Relaxed structures from a DFT study of Sc in place of Al paired with O in place of N at the 180° domain wall on (10-10) in wurtzite AlN

They can include metastable forms and reference structures, such as a clean host or a free molecule. Learned potentials proposed many of the starting structures, and made any amorphous part.

The defect with the wall at one place (Al107N107OSc, charge +1), relaxed in r2SCAN+rVV10:
216
Lattice="9.9454 0 0 0 9.3111 0 -0.0006 1.5534 24.2525" pbc="T T T"
N 2.711 2.242 0.943
N 7.683 2.242 0.945
N 2.711 5.346 0.945
N 7.681 5.346 0.949
N 2.711 8.45 0.943
N 7.683 8.45 0.945
Al 4.63 2.242 0.953
Al 9.602 2.242 0.956
Al 4.631 5.346 0.955
Al 9.601 5.346 0.963
Al 4.63 8.45 0.953
Al 9.602 8.45 0.957
N 0.241 0.69 1.818
Al 2.128 0.691 1.806
N 5.213 0.69 1.816
Al 7.1 0.691 1.807
N 0.241 3.793 1.819
Al 2.128 3.794 1.807
N 5.213 3.793 1.817
Al 7.099 3.793 1.809
N 0.241 6.899 1.819
Al 2.128 6.898 1.807
N 5.213 6.898 1.817
Al 7.099 6.899 1.809
N 2.719 0.691 3.604
Al 4.615 0.691 3.61
N 7.692 0.691 3.604
Al 9.587 0.691 3.611
N 2.719 3.794 3.604
Al 4.614 3.794 3.611
N 7.692 3.794 3.605
Al 9.587 3.793 3.612
N 2.719 6.898 3.604
Al 4.614 6.898 3.611
N 7.692 6.898 3.605
Al 9.587 6.899 3.612
N 0.232 2.242 4.499
Al 2.128 2.242 4.488
N 5.205 2.242 4.498
Al 7.1 2.242 4.489
N 0.232 5.346 4.497
Al 2.128 5.346 4.488
N 5.205 5.346 4.498
Al 7.1 5.346 4.488
Al 2.128 8.45 4.488
N 0.232 8.45 4.498
N 5.205 8.45 4.498
Al 7.1 8.45 4.488
N 2.724 2.242 6.287
Al 4.611 2.242 6.292
N 7.696 2.242 6.287
Al 9.583 2.242 6.291
N 2.724 5.346 6.286
Al 4.61 5.346 6.291
N 7.696 5.346 6.286
Al 9.583 5.346 6.29
Al 9.583 8.45 6.29
N 2.724 8.45 6.286
Al 4.61 8.45 6.291
N 7.696 8.45 6.286
Al 2.14 0.69 7.145
Al 7.111 0.69 7.145
Al 2.14 3.795 7.145
Al 7.111 3.795 7.145
Al 2.141 6.898 7.144
Al 7.11 6.898 7.143
N 0.22 0.69 7.155
N 5.191 0.691 7.158
N 0.22 3.795 7.155
N 5.191 3.794 7.158
N 0.221 6.898 7.153
N 5.19 6.898 7.156
Al 0.317 0.689 9.022
N 2.235 0.69 9.031
Al 5.289 0.69 9.027
N 7.208 0.69 9.03
Al 0.317 3.796 9.021
N 2.235 3.795 9.031
Al 5.289 3.795 9.027
N 7.208 3.796 9.029
Al 0.317 6.898 9.018
N 2.236 6.898 9.031
Al 5.288 6.898 9.026
N 7.207 6.898 9.026
Al 2.822 2.243 9.879
N 4.708 2.243 9.903
Al 7.79 2.243 9.876
N 9.678 2.243 9.892
Al 2.82 5.347 9.883
N 4.706 5.347 9.903
Al 7.79 5.349 9.877
N 9.678 5.349 9.895
Al 2.82 8.45 9.883
N 4.706 8.45 9.903
Al 7.79 8.447 9.877
N 9.678 8.447 9.895
Al 0.341 2.243 11.662
N 2.232 2.243 11.69
Al 5.307 2.243 11.685
N 7.203 2.243 11.688
N 2.231 5.347 11.696
Al 0.338 5.358 11.669
Al 5.306 5.351 11.685
N 7.202 5.351 11.685
Al 0.338 8.438 11.669
N 2.231 8.45 11.696
Al 5.306 8.446 11.685
N 7.202 8.445 11.685
Al 2.824 3.793 12.571
N 4.718 3.796 12.587
Al 7.787 3.801 12.553
N 9.688 3.798 12.557
Al 2.821 6.898 12.583
N 4.719 6.898 12.591
Al 7.79 6.898 12.576
N 9.692 6.898 12.593
Al 2.824 10.004 12.57
N 4.719 10.001 12.587
Al 7.787 9.995 12.553
N 9.688 9.999 12.557
Al 0.351 3.854 14.296
Al 0.351 9.943 14.296
N 2.224 3.778 14.387
Al 5.315 3.812 14.365
N 7.219 3.808 14.362
Al 0.338 6.899 14.379
N 2.23 6.899 14.386
Al 5.311 6.899 14.376
N 7.215 6.899 14.38
N 2.224 10.019 14.387
Al 5.315 9.986 14.365
N 7.219 9.989 14.362
O 9.618 2.243 15.051
Al 7.694 2.243 15.22
Al 2.884 2.243 15.272
N 4.778 2.243 15.27
Al 2.827 5.348 15.283
N 4.723 5.345 15.275
N 9.701 5.322 15.286
Al 7.793 5.353 15.281
Al 2.827 8.449 15.283
Al 7.793 8.444 15.281
N 4.723 8.452 15.275
N 9.7 8.475 15.286
Sc 0.27 2.243 17.059
N 2.328 2.243 17.062
Al 5.339 2.243 17.081
N 7.304 2.243 17.051
N 2.249 5.345 17.074
Al 0.355 5.374 17.095
Al 5.314 5.355 17.074
N 7.206 5.356 17.063
Al 0.355 8.424 17.095
Al 5.314 8.443 17.074
N 7.206 8.441 17.063
N 2.249 8.453 17.074
Al 2.861 3.803 17.984
N 4.762 3.795 17.971
Al 7.781 3.834 18.001
N 9.663 3.903 18.043
Al 2.834 6.899 17.983
N 4.727 6.899 17.971
Al 7.802 6.899 17.978
N 9.699 6.899 17.975
N 9.663 9.895 18.043
Al 2.861 9.995 17.984
N 4.762 10.002 17.971
Al 7.781 9.963 18.001
Al 0.346 3.818 19.814
N 2.246 3.797 19.761
Al 5.314 3.797 19.786
N 7.206 3.796 19.777
Al 0.338 6.899 19.786
N 2.237 6.899 19.763
Al 5.315 6.899 19.774
N 7.215 6.899 19.762
Al 0.346 9.98 19.814
N 2.246 10.001 19.761
Al 5.314 10.001 19.786
N 7.206 10.002 19.777
Al 2.83 2.243 20.665
N 4.723 2.243 20.662
Al 7.804 2.243 20.669
N 9.702 2.243 20.663
Al 2.831 5.351 20.667
N 4.724 5.35 20.662
Al 7.803 5.351 20.674
N 9.697 5.359 20.689
Al 2.831 8.447 20.667
N 4.724 8.448 20.662
Al 7.803 8.447 20.674
N 9.697 8.439 20.689
N 2.228 2.244 22.449
Al 0.341 2.244 22.476
Al 5.314 2.244 22.47
N 7.202 2.244 22.452
N 2.229 5.348 22.452
Al 5.312 5.348 22.47
N 7.199 5.349 22.455
Al 0.342 5.352 22.486
Al 0.342 8.446 22.486
Al 5.312 8.45 22.47
N 7.199 8.449 22.455
N 2.229 8.45 22.452
Al 2.811 3.795 23.323
N 4.73 3.795 23.323
Al 7.782 3.796 23.326
N 9.702 3.795 23.328
Al 2.812 6.899 23.326
N 4.73 6.899 23.325
Al 7.783 6.899 23.33
N 9.702 6.899 23.34
Al 2.811 10.003 23.323
N 4.73 10.003 23.323
Al 7.782 10.002 23.326
N 9.702 10.003 23.328

The defect with the wall at one place (Al107N107OSc, charge +1), relaxed in r2SCAN+rVV10:
216
Lattice="9.9454 0 0 0 9.3111 0 -0.0006 1.5534 24.2525" pbc="T T T"
N 2.733 2.241 0.934
Al 4.652 2.241 0.934
N 7.704 2.241 0.939
Al 9.623 2.241 0.926
N 2.731 5.343 0.937
Al 4.65 5.344 0.935
N 7.704 5.344 0.939
Al 9.623 5.343 0.929
N 2.731 8.449 0.937
Al 4.65 8.449 0.935
N 7.704 8.449 0.939
Al 9.623 8.45 0.929
N 0.262 0.692 1.803
Al 2.15 0.692 1.785
N 5.234 0.69 1.811
Al 7.119 0.69 1.791
N 0.262 3.79 1.803
Al 2.15 3.79 1.785
N 5.234 3.792 1.811
Al 7.119 3.792 1.791
N 0.262 6.896 1.8
Al 2.149 6.896 1.783
N 5.232 6.896 1.811
Al 7.118 6.896 1.786
N 2.738 0.694 3.593
Al 4.633 0.694 3.593
N 7.709 0.69 3.603
Al 9.601 0.701 3.577
N 2.738 3.788 3.593
Al 4.633 3.788 3.593
N 7.709 3.793 3.603
Al 9.601 3.781 3.577
N 2.736 6.897 3.595
Al 4.633 6.897 3.593
N 7.708 6.897 3.598
Al 9.599 6.897 3.57
N 0.247 2.241 4.501
Al 2.15 2.241 4.484
N 5.221 2.241 4.499
Al 7.118 2.241 4.491
N 0.251 5.341 4.464
Al 2.152 5.338 4.461
N 5.221 5.343 4.495
Al 7.116 5.346 4.478
N 5.221 8.45 4.495
Al 7.116 8.447 4.478
N 0.251 8.452 4.464
Al 2.152 8.455 4.461
Al 9.588 5.286 6.204
Al 9.588 8.508 6.203
N 2.724 2.241 6.288
Al 4.628 2.241 6.284
N 7.709 2.241 6.294
Al 9.602 2.241 6.287
N 2.721 5.331 6.27
Al 4.624 5.328 6.273
N 7.716 5.362 6.295
N 7.716 8.432 6.295
N 2.721 8.462 6.27
Al 4.625 8.465 6.273
O 0.322 6.897 6.959
Al 2.246 6.897 7.128
N 0.239 0.665 7.194
Al 2.146 0.696 7.189
N 5.217 0.688 7.183
Al 7.113 0.691 7.191
N 0.239 3.817 7.194
Al 2.146 3.787 7.189
N 5.217 3.794 7.183
Al 7.113 3.792 7.191
N 5.162 6.897 7.178
Al 7.056 6.897 7.18
N 2.733 0.699 8.971
Al 4.626 0.698 8.982
N 7.69 0.688 8.982
Al 9.584 0.717 9.002
N 2.733 3.784 8.971
Al 4.625 3.785 8.982
N 7.69 3.795 8.982
Al 9.584 3.766 9.002
N 2.636 6.897 8.959
Al 4.601 6.897 8.989
N 7.611 6.897 8.97
Sc 9.67 6.897 8.966
N 0.24 2.241 9.883
Al 2.138 2.241 9.886
N 5.213 2.241 9.879
Al 7.105 2.241 9.891
Al 2.159 5.306 9.909
N 5.178 5.345 9.879
Al 7.078 5.337 9.892
N 5.178 8.449 9.879
Al 2.159 8.488 9.909
Al 7.078 8.457 9.892
N 0.276 5.237 9.951
N 0.276 8.556 9.951
N 2.724 2.242 11.67
Al 4.624 2.242 11.682
N 7.702 2.242 11.671
Al 9.602 2.242 11.694
N 2.733 5.345 11.686
Al 4.626 5.344 11.694
N 7.694 5.343 11.669
Al 9.593 5.323 11.722
N 2.733 8.45 11.686
Al 4.626 8.451 11.694
N 7.694 8.451 11.669
Al 9.593 8.471 11.722
N 0.242 3.781 12.597
Al 2.136 3.789 12.582
N 5.215 3.791 12.57
Al 7.108 3.79 12.575
N 0.237 6.897 12.571
Al 2.135 6.897 12.577
N 5.216 6.897 12.57
Al 7.109 6.897 12.573
N 0.242 10.013 12.597
Al 2.136 10.005 12.582
N 5.215 10.004 12.57
Al 7.108 10.005 12.575
N 2.74 3.792 14.363
Al 4.627 3.792 14.378
N 7.71 3.793 14.36
Al 9.597 3.788 14.394
N 2.737 6.897 14.36
Al 4.625 6.897 14.377
N 7.711 6.897 14.357
Al 9.598 6.897 14.384
N 2.74 10.003 14.363
Al 4.627 10.002 14.378
N 7.71 10.001 14.36
Al 9.597 10.006 14.394
N 0.236 2.242 15.248
Al 2.156 2.242 15.238
N 5.209 2.242 15.233
Al 7.127 2.242 15.234
N 0.236 5.346 15.236
Al 2.156 5.345 15.234
N 5.209 5.346 15.231
Al 7.128 5.346 15.231
N 0.236 8.449 15.236
Al 2.156 8.45 15.234
N 5.209 8.449 15.231
Al 7.128 8.449 15.231
Al 0.339 2.242 17.124
N 2.258 2.242 17.11
Al 5.309 2.242 17.115
N 7.229 2.242 17.105
Al 0.337 5.346 17.117
N 2.257 5.346 17.106
Al 5.309 5.346 17.113
N 7.229 5.346 17.103
Al 0.337 8.449 17.117
N 2.257 8.45 17.106
Al 5.309 8.449 17.113
N 7.229 8.449 17.103
Al 2.84 3.795 17.969
N 4.727 3.795 17.977
Al 7.811 3.794 17.967
N 9.698 3.795 17.98
Al 2.84 6.898 17.968
N 4.726 6.898 17.976
Al 7.811 6.898 17.967
N 9.698 6.898 17.978
Al 2.84 10 17.969
N 4.727 10.001 17.977
Al 7.811 10.001 17.967
N 9.698 10 17.98
Al 0.352 3.795 19.772
N 2.248 3.794 19.766
Al 5.325 3.794 19.771
N 7.22 3.794 19.765
Al 0.352 6.898 19.771
N 2.248 6.898 19.765
Al 5.325 6.898 19.77
N 7.22 6.898 19.764
Al 0.352 10.001 19.773
N 2.248 10.001 19.766
Al 5.325 10.001 19.771
N 7.22 10.001 19.765
Al 2.839 2.242 20.648
Al 7.812 2.242 20.648
Al 2.839 5.346 20.649
Al 7.812 5.346 20.648
Al 2.839 8.449 20.649
Al 7.812 8.449 20.649
N 4.735 2.242 20.658
N 9.707 2.242 20.658
N 4.735 5.346 20.658
N 9.707 5.346 20.658
N 4.735 8.449 20.659
N 9.707 8.449 20.659
Al 0.356 2.242 22.45
N 2.243 2.242 22.446
N 7.215 2.242 22.446
N 2.243 5.346 22.446
N 7.215 5.346 22.446
N 2.243 8.45 22.447
N 7.215 8.45 22.447
Al 5.329 2.242 22.451
Al 0.356 5.346 22.45
Al 5.329 5.346 22.451
Al 0.356 8.45 22.452
Al 5.329 8.45 22.452
Al 2.829 3.794 23.303
N 4.749 3.794 23.317
Al 7.798 3.794 23.305
N 9.718 3.794 23.313
Al 2.829 6.897 23.305
N 4.748 6.898 23.318
Al 7.799 6.897 23.305
N 9.719 6.897 23.315
Al 2.828 10.002 23.305
N 4.748 10.002 23.318
Al 7.799 10.002 23.305
N 9.719 10.002 23.315

The defect with the wall at one place (Al107N107OSc, charge +1), relaxed in r2SCAN+rVV10:
216
Lattice="9.9454 0 0 0 9.3111 0 -0.0006 1.5534 24.2525" pbc="T T T"
N 2.715 2.243 0.938
Al 4.634 2.242 0.938
N 7.688 2.242 0.937
Al 9.607 2.243 0.936
N 2.715 5.346 0.938
Al 4.634 5.346 0.938
N 7.687 5.346 0.937
Al 9.607 5.346 0.936
N 2.715 8.45 0.939
Al 4.634 8.45 0.939
N 7.687 8.45 0.938
Al 9.607 8.45 0.938
N 0.245 0.691 1.807
Al 2.132 0.691 1.791
N 5.217 0.691 1.81
Al 7.104 0.691 1.79
N 0.246 3.794 1.805
Al 2.132 3.794 1.791
N 5.217 3.794 1.809
Al 7.103 3.794 1.789
N 0.245 6.897 1.807
Al 2.132 6.897 1.792
N 5.217 6.898 1.81
Al 7.104 6.898 1.79
N 2.723 0.692 3.598
Al 4.618 0.692 3.595
N 7.696 0.692 3.596
Al 9.591 0.693 3.59
N 2.723 3.794 3.598
Al 4.618 3.794 3.595
N 7.695 3.794 3.593
Al 9.591 3.794 3.587
N 2.723 6.897 3.599
Al 4.618 6.897 3.596
N 7.696 6.897 3.596
Al 9.591 6.896 3.59
N 0.237 2.246 4.486
Al 2.132 2.244 4.476
N 5.207 2.243 4.492
Al 7.102 2.245 4.47
N 0.236 5.343 4.486
Al 2.132 5.345 4.476
N 5.207 5.345 4.492
Al 7.101 5.344 4.47
N 0.237 8.45 4.481
Al 2.132 8.45 4.469
N 5.208 8.45 4.49
Al 7.103 8.45 4.468
N 2.726 2.245 6.285
Al 4.614 2.248 6.28
N 7.699 2.247 6.274
Al 9.583 2.253 6.266
N 2.726 5.344 6.285
Al 4.614 5.341 6.28
N 7.699 5.343 6.274
Al 9.583 5.336 6.266
N 2.731 8.45 6.277
Al 4.619 8.45 6.277
N 7.698 8.45 6.277
Al 9.582 8.45 6.257
N 0.226 0.693 7.122
Al 2.155 0.688 7.129
Al 7.11 0.697 7.12
Al 2.141 3.795 7.148
Al 7.114 3.795 7.14
N 0.226 6.896 7.122
Al 2.155 6.902 7.129
Al 7.11 6.892 7.12
N 5.192 0.693 7.151
N 0.216 3.795 7.163
N 5.196 3.795 7.157
N 5.192 6.897 7.151
N 2.211 0.675 9.037
Al 5.299 0.707 9.017
N 7.226 0.706 9.009
Al 0.316 0.75 8.953
Al 0.315 3.795 9.036
N 2.229 3.795 9.037
Al 5.291 3.795 9.028
N 7.218 3.795 9.027
Al 0.316 6.84 8.953
N 2.211 6.915 9.037
Al 5.299 6.882 9.017
N 7.226 6.884 9.009
O 9.597 8.45 9.668
Al 7.692 8.45 9.839
Al 2.818 2.243 9.9
N 4.706 2.241 9.9
N 9.681 2.223 9.918
Al 7.786 2.251 9.901
Al 2.818 5.347 9.9
N 4.706 5.349 9.9
Al 7.786 5.338 9.901
N 9.681 5.367 9.918
Al 2.871 8.45 9.886
N 4.758 8.45 9.892
N 2.243 2.241 11.698
Al 0.352 2.27 11.725
Al 5.308 2.251 11.701
N 7.198 2.252 11.688
Al 0.352 5.32 11.725
N 2.243 5.349 11.698
Al 5.308 5.339 11.701
N 7.198 5.338 11.688
Sc 0.269 8.45 11.684
N 2.323 8.451 11.688
Al 5.333 8.45 11.707
N 7.295 8.45 11.674
Al 2.827 3.795 12.605
N 4.72 3.795 12.594
Al 7.793 3.795 12.601
N 9.693 3.795 12.601
Al 2.854 6.891 12.607
N 4.755 6.899 12.594
Al 7.773 6.86 12.624
Al 2.854 10.01 12.607
N 4.755 10.002 12.594
Al 7.773 10.041 12.624
N 9.657 6.793 12.666
N 9.657 10.108 12.666
Al 0.335 3.795 14.409
N 2.233 3.795 14.388
Al 5.312 3.795 14.397
N 7.211 3.795 14.387
Al 0.343 6.877 14.436
N 2.242 6.897 14.386
Al 5.311 6.897 14.408
N 7.202 6.899 14.401
Al 0.343 10.024 14.436
N 2.242 10.004 14.386
Al 5.311 10.004 14.408
N 7.202 10.003 14.401
Al 2.825 2.247 15.296
N 4.721 2.246 15.285
Al 7.797 2.247 15.302
N 9.693 2.255 15.312
Al 2.825 5.343 15.296
N 4.721 5.344 15.285
Al 7.797 5.343 15.302
N 9.693 5.335 15.312
Al 2.825 8.451 15.295
N 4.719 8.451 15.286
Al 7.798 8.451 15.298
N 9.699 8.451 15.287
Al 0.338 2.249 17.102
N 2.235 2.244 17.08
Al 5.308 2.245 17.086
N 7.205 2.245 17.082
Al 0.338 5.342 17.102
N 2.235 5.346 17.08
Al 5.308 5.346 17.087
N 7.205 5.346 17.082
Al 0.337 8.451 17.092
N 2.233 8.451 17.077
Al 5.31 8.451 17.086
N 7.208 8.451 17.079
Al 2.825 3.795 17.981
N 4.72 3.795 17.974
Al 7.795 3.795 17.983
N 9.691 3.795 17.988
Al 2.824 6.899 17.978
N 4.72 6.899 17.971
Al 7.795 6.898 17.98
N 9.692 6.899 17.977
Al 2.824 10.003 17.978
N 4.72 10.003 17.971
Al 7.795 10.003 17.979
N 9.692 10.002 17.977
Al 0.335 3.795 19.779
N 2.234 3.795 19.767
Al 5.307 3.795 19.771
N 7.204 3.795 19.768
Al 0.335 6.9 19.773
N 2.233 6.899 19.765
Al 5.307 6.899 19.769
N 7.205 6.899 19.765
Al 0.335 10.002 19.773
N 2.233 10.003 19.765
Al 5.307 10.003 19.769
N 7.205 10.003 19.765
Al 2.826 2.243 20.656
N 4.72 2.243 20.658
Al 7.798 2.243 20.656
N 9.692 2.242 20.662
Al 2.826 5.348 20.656
N 4.72 5.348 20.658
Al 7.798 5.348 20.656
N 9.692 5.349 20.662
Al 2.826 8.451 20.655
N 4.72 8.451 20.658
Al 7.798 8.451 20.655
N 9.692 8.451 20.66
N 2.227 2.243 22.448
N 7.199 2.243 22.448
N 2.227 5.348 22.447
N 7.199 5.348 22.447
N 2.227 8.451 22.447
N 7.199 8.451 22.447
Al 0.34 2.243 22.458
Al 5.312 2.243 22.456
Al 0.34 5.348 22.457
Al 5.312 5.348 22.456
Al 0.34 8.451 22.456
Al 5.312 8.451 22.455
Al 2.812 3.796 23.31
N 4.731 3.796 23.317
Al 7.784 3.796 23.309
N 9.703 3.796 23.317
Al 2.812 6.9 23.311
N 4.731 6.9 23.317
Al 7.784 6.9 23.309
N 9.703 6.9 23.317
Al 2.812 10.003 23.311
N 4.731 10.003 23.318
Al 7.784 10.003 23.311
N 9.703 10.003 23.318

The defect with the wall at one place (Al107N107OSc, charge +1), relaxed in r2SCAN+rVV10:
216
Lattice="9.9454 0 0 0 9.3111 0 -0.0006 1.5534 24.2525" pbc="T T T"
N 2.72 2.242 0.938
Al 4.639 2.242 0.938
N 7.692 2.242 0.94
Al 9.611 2.242 0.935
N 2.72 5.346 0.938
Al 4.639 5.346 0.938
N 7.692 5.346 0.94
Al 9.611 5.346 0.935
N 2.72 8.449 0.939
Al 4.639 8.449 0.939
N 7.692 8.449 0.941
Al 9.611 8.449 0.937
N 0.251 0.691 1.805
Al 2.138 0.691 1.792
N 5.223 0.69 1.81
Al 7.11 0.691 1.794
N 0.252 3.794 1.803
Al 2.139 3.794 1.791
N 5.223 3.794 1.809
Al 7.11 3.794 1.793
N 0.251 6.897 1.806
Al 2.138 6.897 1.792
N 5.223 6.897 1.81
Al 7.11 6.897 1.794
N 2.732 0.692 3.597
Al 4.626 0.691 3.595
N 7.704 0.692 3.599
Al 9.599 0.693 3.587
N 2.733 3.794 3.594
Al 4.627 3.794 3.595
N 7.704 3.794 3.599
Al 9.598 3.794 3.584
N 2.732 6.896 3.597
Al 4.626 6.897 3.595
N 7.704 6.897 3.599
Al 9.599 6.895 3.588
N 0.247 2.246 4.482
Al 2.147 2.245 4.476
N 5.219 2.242 4.494
Al 7.115 2.243 4.481
N 0.247 5.342 4.482
Al 2.146 5.343 4.476
N 5.219 5.346 4.494
Al 7.115 5.345 4.481
N 0.248 8.45 4.478
Al 2.146 8.45 4.473
N 5.218 8.45 4.493
Al 7.115 8.45 4.477
Al 9.601 8.45 6.248
N 2.734 2.247 6.28
Al 4.633 2.246 6.277
N 7.705 2.243 6.287
Al 9.602 2.256 6.257
N 2.734 5.341 6.28
Al 4.633 5.342 6.277
N 7.705 5.345 6.287
Al 9.602 5.332 6.257
N 2.734 8.45 6.279
Al 4.633 8.45 6.275
N 7.706 8.45 6.283
N 0.253 0.696 7.141
Al 2.15 0.695 7.146
N 0.253 6.893 7.141
Al 2.15 6.894 7.146
N 5.218 0.69 7.183
Al 7.109 0.69 7.157
N 0.243 3.794 7.187
Al 2.142 3.794 7.167
N 5.218 3.794 7.184
Al 7.112 3.794 7.173
N 5.218 6.899 7.183
Al 7.109 6.898 7.157
Al 9.592 0.751 8.881
Al 9.592 6.838 8.881
N 2.73 0.695 8.957
Al 4.628 0.7 8.97
N 7.728 0.681 8.972
N 2.729 3.794 8.972
Al 4.621 3.794 8.973
N 7.714 3.794 8.978
Al 9.599 3.794 8.982
N 2.73 6.894 8.957
Al 4.628 6.889 8.97
N 7.728 6.907 8.972
O 0.288 8.45 9.598
Al 2.162 2.244 9.845
N 5.199 2.241 9.841
Al 7.118 2.245 9.847
Al 2.162 5.345 9.845
N 5.199 5.348 9.841
Al 7.118 5.344 9.847
Al 2.251 8.45 9.817
Al 7.102 8.45 9.822
N 0.234 2.216 9.852
N 0.234 5.373 9.852
N 5.201 8.45 9.854
N 2.248 2.244 11.719
Al 5.28 2.248 11.727
Al 0.334 2.271 11.748
N 7.193 2.253 11.719
Al 0.334 5.318 11.748
N 2.248 5.345 11.719
Al 5.28 5.341 11.727
N 7.193 5.336 11.719
Sc 0.103 8.45 11.68
N 2.222 8.45 11.666
Al 5.32 8.45 11.737
N 7.321 8.45 11.705
Al 2.823 3.795 12.603
N 4.703 3.795 12.599
Al 7.789 3.795 12.597
N 9.677 3.795 12.601
Al 7.758 6.847 12.635
Al 2.814 6.904 12.585
N 4.716 6.908 12.591
Al 2.815 9.996 12.585
N 4.716 9.992 12.591
Al 7.758 10.054 12.635
N 9.634 0.814 12.682
N 9.634 6.775 12.682
Al 0.322 3.795 14.414
N 2.218 3.795 14.386
Al 5.304 3.795 14.402
N 7.2 3.795 14.389
Al 0.332 6.877 14.442
N 2.227 6.9 14.379
Al 5.287 6.898 14.412
N 7.178 6.897 14.408
Al 0.332 10.024 14.442
N 2.227 10.001 14.379
Al 5.287 10.003 14.412
N 7.178 10.004 14.408
Al 2.809 2.246 15.291
N 4.705 2.247 15.285
Al 7.783 2.247 15.305
N 9.68 2.255 15.316
Al 2.809 5.344 15.291
N 4.705 5.343 15.285
Al 7.783 5.342 15.305
N 9.68 5.335 15.316
Al 2.807 8.45 15.292
N 4.702 8.45 15.288
Al 7.779 8.45 15.3
N 9.681 8.45 15.288
Al 0.328 2.248 17.104
N 2.225 2.243 17.078
Al 5.297 2.244 17.087
N 7.193 2.245 17.085
Al 0.328 5.341 17.104
N 2.225 5.347 17.078
Al 5.297 5.346 17.087
N 7.193 5.345 17.085
Al 0.324 8.45 17.093
N 2.22 8.45 17.076
Al 5.298 8.45 17.087
N 7.196 8.45 17.083
Al 2.815 3.795 17.978
N 4.71 3.795 17.974
Al 7.785 3.795 17.985
N 9.682 3.795 17.99
Al 2.813 6.899 17.977
N 4.71 6.899 17.972
Al 7.785 6.898 17.981
N 9.682 6.899 17.978
Al 2.813 10.002 17.977
N 4.71 10.002 17.972
Al 7.785 10.003 17.981
N 9.682 10.002 17.978
Al 0.33 3.795 19.78
N 2.228 3.795 19.766
Al 5.301 3.795 19.771
N 7.198 3.795 19.771
Al 0.329 6.899 19.773
N 2.227 6.899 19.765
Al 5.301 6.899 19.769
N 7.199 6.899 19.768
Al 0.329 10.002 19.773
N 2.227 10.002 19.765
Al 5.301 10.003 19.769
N 7.199 10.003 19.768
Al 2.821 2.243 20.655
N 4.715 2.243 20.659
Al 7.793 2.243 20.658
N 9.688 2.242 20.663
Al 2.821 5.347 20.655
N 4.715 5.347 20.659
Al 7.793 5.347 20.658
N 9.688 5.348 20.663
Al 2.821 8.451 20.655
N 4.715 8.451 20.658
Al 7.793 8.451 20.657
N 9.688 8.451 20.661
N 2.226 2.243 22.448
N 7.198 2.243 22.45
N 2.226 5.347 22.448
N 7.198 5.347 22.45
N 2.226 8.451 22.448
N 7.198 8.451 22.449
Al 0.339 2.243 22.458
Al 5.311 2.243 22.456
Al 0.339 5.348 22.457
Al 5.311 5.347 22.455
Al 0.339 8.451 22.456
Al 5.311 8.451 22.455
Al 2.813 3.795 23.31
N 4.732 3.795 23.317
Al 7.784 3.795 23.312
N 9.703 3.795 23.316
Al 2.813 6.899 23.311
N 4.732 6.899 23.317
Al 7.784 6.899 23.312
N 9.703 6.899 23.317
Al 2.812 10.002 23.311
N 4.731 10.002 23.318
Al 7.784 10.002 23.312
N 9.703 10.002 23.318
